Relaxed surfaces of CsTaO3 (C2/m)

Miller indices refer to the conventional cell with roughly a = 9.6 Å, b = 8.6 Å, c = 8.6 Å, beta = 95.9°. A slab's termination, or an adsorbate's site, needn't be the most stable one. Unless it was free, the lattice is the bulk crystal's, which may come from another functional.

A (20-1) slab (20 Cs, 60 O and 20 Ta atoms), relaxed in r2SCAN+rVV10:
100
Lattice="8.5763 0 0 -4.2881 9.3567 0 0 0 38.1516" pbc="T T F"
Cs 0.527 1.639 7.855
O 0.059 6.87 7.928
O -0.945 3.816 8.628
O 1.623 4.252 8.925
Ta -0.078 5.536 9.091
Cs 3.99 6.24 9.149
O 4.873 3.362 9.498
O -1.767 5.669 10.042
Ta 6.465 3.63 10.256
O 7.106 1.775 10.502
Cs 4.263 0.713 10.641
O 1.544 1.917 10.569
O 0.959 5.861 10.686
Ta 1.633 3.834 10.777
O 4.393 8.929 11.439
O -0.039 3.601 11.62
Ta -0.03 1.334 11.805
O 3.063 4.267 11.891
O 5.793 4.088 12.033
Cs -1.884 7.136 12.489
Cs 2.212 7.359 12.658
O 7.207 1.342 13.255
O 1.373 1.506 13.267
O 4.343 1.826 13.407
Ta 4.435 4.125 13.427
O 4.451 5.876 13.916
Cs -0.028 4.209 14.37
O 2.898 3.615 14.59
Ta 5.938 1.568 14.727
Ta 2.688 1.665 14.662
O 5.747 3.55 14.746
O -1.364 9.043 14.796
O 1.449 8.982 14.918
Cs 4.416 8.524 15.164
O -0.032 6.794 15.944
O 4.312 1.471 15.968
O 1.434 1.849 16.112
O 7.278 1.788 16.076
Ta -0.038 8.593 16.192
Cs 2.403 5.462 16.83
Cs -2.398 5.425 16.927
Ta 0.04 2.049 17.559
O -1.433 8.721 17.624
O 0.029 3.854 17.745
O 1.337 8.756 17.686
O 4.287 9.117 17.812
Cs 4.261 2.259 18.618
O 7.161 1.639 18.84
O 1.417 1.615 18.898
Ta 2.659 9.034 19.047
Ta -2.659 8.998 19.104
O -2.872 7.036 19.311
O 2.872 7.06 19.253
Cs 0.027 6.417 19.533
O 4.289 8.915 20.339
O 4.259 4.822 20.407
O -1.337 9.276 20.465
O 1.433 9.31 20.528
Ta 4.248 6.626 20.593
Cs 6.687 3.25 21.225
Cs 1.885 3.214 21.322
Ta 4.327 0.082 21.96
O 2.854 6.826 22.04
O -2.99 6.887 22.076
O 4.32 1.881 22.207
O -0.024 7.204 22.183
Cs 8.449 0.151 22.988
O -1.449 9.05 23.234
O -1.459 5.125 23.405
Ta -1.65 7.107 23.425
O 1.364 8.989 23.355
Ta 1.6 7.01 23.489
O 1.39 5.06 23.561
Cs 4.316 4.466 23.782
O -0.163 2.799 24.236
Ta -0.147 4.55 24.725
O -0.055 6.849 24.744
O 2.916 7.169 24.885
O -2.918 7.333 24.897
Cs 2.076 1.317 25.494
Cs 6.172 1.539 25.663
O -1.504 4.587 26.118
O 1.225 4.409 26.26
Ta 4.318 7.341 26.346
O 4.327 5.074 26.531
O 4.183 9.103 26.712
Ta 2.655 4.841 27.375
O 3.329 2.814 27.465
Cs 0.025 7.962 27.51
O 2.744 6.758 27.582
O -2.817 6.901 27.65
Ta -2.176 5.046 27.896
O 6.055 3.006 28.11
O -0.585 5.313 28.654
Cs 0.298 2.435 29.002
Ta 4.366 3.139 29.061
O 2.665 4.423 29.227
O 5.233 4.859 29.523
O 4.23 1.805 30.223
Cs 3.761 7.036 30.297
